Relaxed structures: Zn0.3125Cd0.6875Se/Cd0.3125Mg0.6875S0.5Se0.5 on Zn0.25Cd0.75Se(001)

Each layer is strained to the substrate's lattice, and an alloy is one quasirandom cell.

Bulk Cd0.3125Mg0.6875S0.5Se0.5, strained in its (001) plane (5 Cd, 11 Mg, 8 S and 8 Se atoms), relaxed in r2SCAN+rVV10:
32
Lattice="8.4825 0 0 0 8.4825 0 0 0 11.2344" pbc="T T T"
Mg 4.227 0.073 0.57
Mg 4.301 4.183 0.648
Cd 0.015 8.473 0.637
Mg 8.423 4.236 0.751
S 6.331 4.215 2.045
Se 6.284 0.018 2.079
Se 2.151 4.277 2.091
Se 2.2 8.444 2.128
Cd 6.269 6.29 3.527
Cd 2.141 2.129 3.639
Cd 6.336 2.183 3.589
Mg 2.208 6.351 3.612
S 8.46 2.084 5.001
S 4.206 6.339 5.045
Se 0.017 6.393 4.962
S 4.261 2.142 5.078
Mg 4.3 8.481 6.31
Mg 8.417 0.06 6.377
Cd -0.001 4.188 6.433
Mg 4.242 4.242 6.366
Se 2.14 0.028 7.716
S 6.338 0.02 7.704
S 2.204 4.225 7.741
S 6.279 4.219 7.738
Mg 6.277 2.119 9.047
Mg 2.149 6.302 9.049
Mg 6.356 6.362 8.962
Mg 2.205 2.195 9.119
Se 8.464 2.201 10.419
Se 8.465 6.269 10.413
S 4.26 2.146 10.479
Se 4.276 6.349 10.475

A superlattice of the two layers (24 Cd, 15 Mg, 12 S, 36 Se and 9 Zn atoms), relaxed in r2SCAN:
96
Lattice="8.4825 0 0 0 8.4825 0 0 0 34.6592" pbc="T T T"
Zn 4.273 0.023 0.647
Zn 8.44 0.073 0.698
Cd 4.271 4.243 0.689
Zn 8.446 4.169 0.721
Se 2.126 0.014 1.93
Se 2.014 4.235 2.049
Se 6.346 0.099 2.066
Se 6.457 4.141 2.173
Cd 2.098 6.405 3.536
Cd 2.118 2.085 3.563
Zn 6.369 2.091 3.551
Cd 6.376 6.394 3.595
Se 4.351 2.117 4.991
Se 8.373 2.104 5
Se 4.21 6.357 5.124
Se 0.024 6.357 5.157
Cd 0.012 0.044 6.643
Cd 4.218 0.043 6.641
Cd 0.014 4.177 6.653
Cd 4.22 4.19 6.65
Se 6.364 -0.001 8.17
Se 6.359 4.239 8.203
Se 2.105 0.116 8.254
Se 2.117 4.114 8.289
Zn 2.095 2.095 9.729
Cd 6.392 2.102 9.747
Cd 2.093 6.373 9.726
Cd 6.394 6.379 9.743
Se 4.13 2.004 11.124
Se 0.115 2.116 11.226
Se 4.248 6.481 11.265
Se 8.479 6.361 11.363
Zn 0.016 0.042 12.617
Zn 4.233 0.051 12.616
Zn 0.012 4.196 12.613
Cd 4.253 4.196 12.595
Se 2.124 0.011 13.937
Se 6.368 0.136 13.947
Se 6.478 4.113 14.03
Se 2.023 4.237 13.995
Cd 6.381 6.39 15.413
Cd 2.107 2.113 15.541
Zn 6.392 2.102 15.465
Cd 2.115 6.377 15.519
Se 4.379 2.136 16.927
Se 8.357 2.162 16.969
Se 4.279 6.343 17.032
Se 8.456 6.301 17.049
Mg 4.264 0.027 18.387
Cd 8.477 0.01 18.501
Mg 4.325 4.209 18.468
Mg 8.408 4.215 18.531
Se 6.275 0.014 19.946
S 6.345 4.219 19.875
Se 2.145 4.259 19.875
Se 2.218 8.45 19.933
Cd 6.339 2.194 21.434
Mg 2.205 6.339 21.399
Cd 6.293 6.281 21.382
Cd 2.142 2.13 21.463
S 8.467 2.088 22.844
Se 0.044 6.4 22.803
S 4.255 2.143 22.91
S 4.192 6.336 22.853
Mg 4.296 8.473 24.123
Mg 8.417 0.066 24.224
Mg 4.238 4.249 24.176
Cd 0.004 4.197 24.285
S 6.325 0.019 25.534
Se 2.148 0.025 25.55
S 2.22 4.222 25.572
S 6.263 4.228 25.564
Mg 6.325 6.364 26.804
Mg 6.262 2.126 26.873
Mg 2.213 2.193 26.945
Mg 2.154 6.295 26.875
Se 8.463 2.225 28.225
Se 8.459 6.255 28.215
S 4.256 2.151 28.325
Se 4.262 6.341 28.327
Mg 4.221 0.07 29.645
Cd 0.027 8.476 29.641
Mg 4.302 4.179 29.75
Mg 8.418 4.245 29.815
Se 6.314 0.024 31.1
S 6.341 4.22 31.135
Se 2.138 4.295 31.186
Se 2.171 8.438 31.18
Cd 6.381 2.152 32.65
Cd 6.309 6.331 32.59
Cd 2.094 2.118 32.698
Mg 2.17 6.378 32.706
S 4.258 2.017 34.06
S 8.457 2.131 34.142
Se 8.477 6.353 34.121
S 4.22 6.481 34.061
